Relaxed crystal structures

W2MoN5 (P63/mmc), relaxed in r2SCAN:
{"group": "P6_3/mmc", "cell": {"a": 3.373, "c": 21.079}, "sites": [["W", "4f", "1/3", "2/3", 0.0704], ["Mo", "2c", "1/3", "2/3", 0.25], ["N", "2d", "-1/3", "1/3", 0.25], ["N", "4f", "-1/3", "1/3", 0.0513], ["N", "4f", "1/3", "2/3", 0.1523]]}

W2MoN5 (Cmcm), relaxed in r2SCAN:
{"group": "Cmcm", "cell": {"a": 3.706, "b": 10.085, "c": 10.263}, "sites": [["Mo", "4c", 0, 0.2028, 0.25], ["W", "8f", 0, 0.1196, 0.554], ["N", "4c", 0, 0.7806, 0.25], ["N", "8f", 0, 0.0543, 0.1303], ["N", "8f", 0, 0.321, 0.0612]]}

W2MoN5 (C2221), relaxed in r2SCAN:
{"group": "C222_1", "cell": {"a": 14.52, "b": 5.079, "c": 10.095}, "sites": [["W", "4a", 0.3884, 0, 0], ["W", "4b", 0, 0.3327, 0.25], ["W", "8c", 0.2043, 0.3207, 0.247], ["Mo", "8c", 0.3998, 0.344, 0.259], ["N", "8c", -0.0096, 0.6526, 0.1297], ["N", "8c", 0.1948, 0.6488, 0.1412], ["N", "8c", 0.397, 0.6885, 0.1238], ["N", "8c", 0.5959, 0.6641, 0.138], ["N", "8c", 0.8001, 0.6582, 0.1198]]}

W2MoN5 (Cm), relaxed in r2SCAN:
{"group": "Cm", "cell": {"a": 4.998, "b": 8.657, "c": 22.872, "beta": 94.18}, "sites": [["N", "2a", 0.3149, 0, 0.9446], ["N", "4b", 0.3197, 0.3349, 0.9446], ["W", "2a", 0.6651, 0, 0], ["W", "4b", 0.6723, 0.3309, 0], ["N", "2a", 0.3455, 0, 0.055], ["N", "4b", 0.3596, 0.338, 0.055], ["W", "2a", 0.0398, 0, 0.1095], ["N", "2a", 0.7353, 0, 0.1637], ["N", "4b", 0.7191, 0.3387, 0.1636], ["W", "2a", 0.4191, 0, 0.2194], ["W", "4b", 0.4051, 0.3286, 0.2194], ["N", "2a", 0.7723, 0, 0.2752], ["N", "4b", 0.7563, 0.3387, 0.2752], ["W", "2a", 0.1129, 0, 0.3293], ["N", "2a", 0.4546, 0, 0.3839], ["N", "4b", 0.4694, 0.3381, 0.3839], ["W", "2a", 0.8113, 0, 0.4388], ["W", "4b", 0.8186, 0.3309, 0.4389], ["N", "2a", 0.4989, 0, 0.4942], ["N", "4b", 0.5025, 0.335, 0.4942], ["N", "2a", 0.5234, 0, 0.5549], ["N", "4b", 0.5206, 0.3349, 0.5549], ["Mo", "2a", 0.211, 0, 0.61], ["Mo", "4b", 0.2044, 0.3311, 0.6099], ["N", "2a", 0.5693, 0, 0.6648], ["N", "4b", 0.5527, 0.3387, 0.6648], ["W", "2a", 0.9098, 0, 0.7191], ["N", "2a", 0.2505, 0, 0.7734], ["N", "4b", 0.2664, 0.3387, 0.7735], ["Mo", "2a", 0.6083, 0, 0.8282], ["Mo", "4b", 0.6148, 0.3311, 0.8282], ["N", "2a", 0.2947, 0, 0.8833], ["N", "4b", 0.2991, 0.3348, 0.8834]]}

W2MoN5 (Cm), relaxed in r2SCAN:
{"group": "Cm", "cell": {"a": 5.009, "b": 8.673, "c": 22.148, "beta": 89.97}, "sites": [["Mo", "2a", 0.6667, 0, 0], ["W", "4b", 0.662, 0.335, 0.0002], ["N", "2a", 0.3352, 0, 0.0577], ["N", "4b", 0.3293, 0.3273, 0.0577], ["Mo", "4b", -0.0017, 0.3364, 0.1236], ["N", "2a", 0.6579, 0, 0.1892], ["N", "4b", 0.6696, 0.3287, 0.1889], ["Mo", "2a", 0.3288, 0, 0.2465], ["Mo", "4b", 0.334, 0.3349, 0.2464], ["N", "2a", 0.6648, 0, 0.3031], ["N", "4b", 0.6658, 0.333, 0.3031], ["N", "2a", 0.6679, 0, 0.3662], ["N", "4b", 0.6641, 0.3346, 0.3662], ["W", "2a", 0.3366, 0, 0.4232], ["W", "4b", 0.3295, 0.3309, 0.4232], ["N", "2a", 0.6748, 0, 0.4798], ["N", "4b", 0.6602, 0.3382, 0.4798], ["W", "2a", -0.0018, 0, 0.5358], ["N", "2a", 0.3213, 0, 0.5918], ["N", "4b", 0.3365, 0.3384, 0.5918], ["W", "2a", 0.6598, 0, 0.6484], ["W", "4b", 0.6671, 0.3309, 0.6484], ["N", "2a", 0.3282, 0, 0.7051], ["N", "4b", 0.3327, 0.3348, 0.7051], ["N", "2a", 0.3304, 0, 0.7682], ["N", "4b", 0.3313, 0.3336, 0.7682], ["W", "2a", -0.0025, 0, 0.8245], ["W", "4b", -0.0024, 0.3333, 0.8244], ["N", "2a", 0.3309, 0, 0.8807], ["N", "4b", 0.3307, 0.3329, 0.8807], ["N", "2a", 0.3292, 0, 0.9436], ["N", "4b", 0.3312, 0.3312, 0.9436]]}

W2MoN5 (P3), relaxed in r2SCAN:
{"group": "P3", "cell": {"a": 4.976, "c": 49.064}, "sites": [["N", "3d", 0.3304, 0, 0], ["W", "3d", 0.66, 0, 0.0258], ["N", "3d", 0.3226, 0, 0.0519], ["W", "1a", 0, 0, 0.0772], ["N", "3d", 0.6767, 0, 0.1025], ["W", "3d", 0.3424, 0, 0.1285], ["N", "3d", 0.6766, 0, 0.1545], ["W", "1a", 0, 0, 0.1797], ["N", "3d", 0.3234, 0, 0.205], ["Mo", "3d", 0.666, 0, 0.2309], ["N", "3d", 0.3399, 0, 0.2572], ["Mo", "1b", "1/3", "2/3", 0.2869], ["Mo", "1c", "2/3", "1/3", 0.2869], ["N", "3d", 0.6601, 0, 0.3166], ["Mo", "3d", 0.334, 0, 0.3429], ["N", "3d", 0.6766, 0, 0.3687], ["W", "1a", 0, 0, 0.3941], ["N", "3d", 0.3234, 0, 0.4193], ["W", "3d", 0.6576, 0, 0.4453], ["N", "3d", 0.3232, 0, 0.4713], ["W", "1a", 0, 0, 0.4966], ["N", "3d", 0.6767, 0, 0.5218], ["W", "3d", 0.3425, 0, 0.5478], ["N", "3d", 0.6766, 0, 0.5738], ["W", "1a", 0, 0, 0.599], ["N", "3d", 0.3226, 0, 0.6244], ["W", "3d", 0.66, 0, 0.6504], ["N", "3d", 0.3304, 0, 0.6763], ["Mo", "1a", 0, 0, 0.6997], ["N", "1a", 0, 0, 0.7331], ["N", "1b", "1/3", "2/3", 0.764], ["N", "1b", "1/3", "2/3", 0.7863], ["N", "1c", "2/3", "1/3", 0.827], ["N", "1c", "2/3", "1/3", 0.8493], ["N", "1b", "1/3", "2/3", 0.89], ["N", "1b", "1/3", "2/3", 0.9123], ["N", "1a", 0, 0, 0.9432], ["Mo", "1a", 0, 0, 0.9766]]}

W2MoN5 (P31m), relaxed in r2SCAN:
{"group": "P31m", "cell": {"a": 4.984, "c": 23.37}, "sites": [["W", "3c", 0.6619, 0, 0], ["N", "3c", 0.3128, 0, 0.0537], ["W", "1a", 0, 0, 0.111], ["N", "3c", 0.3106, 0, 0.1681], ["W", "3c", 0.6584, 0, 0.2223], ["N", "3c", 0.3107, 0, 0.2765], ["W", "1a", 0, 0, 0.334], ["N", "3c", 0.311, 0, 0.391], ["W", "3c", 0.6584, 0, 0.4452], ["N", "3c", 0.3105, 0, 0.4994], ["W", "1a", 0, 0, 0.5572], ["N", "3c", 0.3117, 0, 0.6135], ["Mo", "3c", 0.6626, 0, 0.6671], ["N", "3c", 0.3305, 0, 0.721], ["N", "3c", 0.3329, 0, 0.7798], ["Mo", "1a", 0, 0, 0.8333], ["Mo", "2b", "1/3", "2/3", 0.8333], ["N", "3c", 0.3327, 0, 0.8867], ["N", "3c", 0.3298, 0, 0.946]]}

W2MoN5 (C2/m), relaxed in r2SCAN:
{"group": "C2/m", "cell": {"a": 10.038, "b": 3.771, "c": 9.71, "beta": 91.83}, "sites": [["Mo", "4i", 0.1203, 0, 0.0414], ["W", "4i", 0.7912, 0, 0.2637], ["W", "4i", 0.0534, 0, 0.3688], ["N", "4i", 0.6827, 0, 0.0608], ["N", "4i", 0.2313, 0, 0.2478], ["N", "4i", 0.5881, 0, 0.3471], ["N", "4i", 0.9522, 0, 0.1587], ["N", "4i", 0.863, 0, 0.4445]]}

W2MoN5 (Cm), relaxed in r2SCAN:
{"group": "Cm", "cell": {"a": 4.996, "b": 8.631, "c": 23.129, "beta": 89.85}, "sites": [["W", "2a", 0.3333, 0, 0.996], ["W", "4b", 0.3328, 0.3335, 0.0019], ["N", "2a", 0.6503, 0, 0.0543], ["N", "4b", 0.674, 0.3401, 0.0546], ["W", "2a", 0.3263, 0, 0.111], ["N", "2a", 0.0132, 0, 0.1669], ["N", "4b", 0.9926, 0.3435, 0.1677], ["W", "2a", 0.3275, 0, 0.2272], ["W", "4b", 0.3339, 0.3311, 0.2207], ["N", "2a", -0.0151, 0, 0.2773], ["N", "4b", 0.0084, 0.3359, 0.2781], ["W", "2a", 0.6684, 0, 0.3318], ["N", "2a", 0.3522, 0, 0.3859], ["N", "4b", 0.329, 0.3359, 0.3851], ["W", "2a", 0.0098, 0, 0.4361], ["W", "4b", 0.0036, 0.3311, 0.4425], ["N", "2a", 0.3244, 0, 0.4963], ["N", "4b", 0.3445, 0.3434, 0.4955], ["W", "2a", 0.0128, 0, 0.5526], ["N", "2a", 0.6877, 0, 0.6087], ["N", "4b", 0.662, 0.3405, 0.6082], ["Mo", "2a", 0.0034, 0, 0.6668], ["Mo", "4b", 0.0042, 0.3335, 0.661], ["N", "2a", 0.6645, 0, 0.7175], ["N", "4b", 0.6725, 0.3306, 0.7174], ["N", "2a", 0.6658, 0, 0.7768], ["N", "4b", 0.6707, 0.3317, 0.7767], ["Mo", "2a", 0.3347, 0, 0.8309], ["Mo", "4b", 0.3356, 0.3335, 0.8307], ["N", "2a", 0.6705, 0, 0.8848], ["N", "4b", 0.6666, 0.3315, 0.8848], ["N", "2a", 0.6724, 0, 0.9452], ["N", "4b", 0.6644, 0.3304, 0.9452]]}

W2MoN5 (Cm), relaxed in r2SCAN:
{"group": "Cm", "cell": {"a": 5.127, "b": 8.894, "c": 22.145, "beta": 93.84}, "sites": [["W", "2a", 0, 0, 0], ["W", "4b", 0.0659, 0.3091, -0.0009], ["N", "2a", 0.7115, 0, 0.0524], ["N", "4b", 0.7361, 0.3437, 0.0535], ["W", "2a", 0.414, 0, 0.1124], ["N", "2a", 0.0941, 0, 0.1617], ["N", "4b", 0.1023, 0.3326, 0.1598], ["W", "2a", 0.8093, 0, 0.2124], ["W", "4b", 0.775, 0.3125, 0.2162], ["N", "2a", 0.4399, 0, 0.2613], ["N", "4b", 0.4704, 0.3401, 0.2734], ["W", "2a", 0.1663, 0, 0.3305], ["N", "2a", 0.8478, 0, 0.3795], ["N", "4b", 0.8581, 0.3335, 0.3763], ["W", "2a", 0.5627, 0, 0.43], ["W", "4b", 0.5287, 0.3122, 0.4328], ["N", "2a", 0.1958, 0, 0.4787], ["N", "4b", 0.2258, 0.3392, 0.4904], ["W", "2a", 0.9252, 0, 0.5477], ["N", "2a", 0.6159, 0, 0.5966], ["N", "4b", 0.6053, 0.338, 0.5951], ["Mo", "2a", 0.328, 0, 0.6495], ["Mo", "4b", 0.2707, 0.3133, 0.6495], ["N", "2a", 0.9706, 0, 0.698], ["N", "4b", 0.9735, 0.3322, 0.7106], ["N", "2a", 0.9896, 0, 0.76], ["N", "4b", 0.991, 0.3328, 0.7714], ["Mo", "2a", 0.7042, 0, 0.8217], ["Mo", "4b", 0.6596, 0.3542, 0.8244], ["N", "2a", 0.3286, 0, 0.8868], ["N", "4b", 0.3521, 0.3368, 0.8781], ["N", "2a", 0.3733, 0, 0.948], ["N", "4b", 0.3581, 0.3304, 0.9393]]}

W2MoN5 (Pc), relaxed in r2SCAN:
{"group": "Pc", "cell": {"a": 12.296, "b": 5.695, "c": 5.118, "beta": 91.42}, "sites": [["W", "2a", 0, 0.1224, 0], ["W", "2a", 0.1721, 0.378, 0.2515], ["W", "2a", 0.3594, 0.1597, 0.7632], ["W", "2a", 0.8115, 0.3423, 0.4869], ["Mo", "2a", 0.5815, 0.3729, 0.2117], ["Mo", "2a", 0.5924, 0.124, 0.7209], ["N", "2a", 0.0867, 0.3775, 0.8755], ["N", "2a", 0.0856, 0.1224, 0.3761], ["N", "2a", 0.2726, 0.3567, 0.5688], ["N", "2a", 0.2931, 0.1356, 0.0742], ["N", "2a", 0.4852, 0.3663, 0.8688], ["N", "2a", 0.4847, 0.1154, 0.3852], ["N", "2a", 0.6894, 0.3916, 0.8848], ["N", "2a", 0.6884, 0.1319, 0.3921], ["N", "2a", 0.8816, 0.3609, 0.1836], ["N", "2a", 0.9, 0.1466, 0.6835]]}
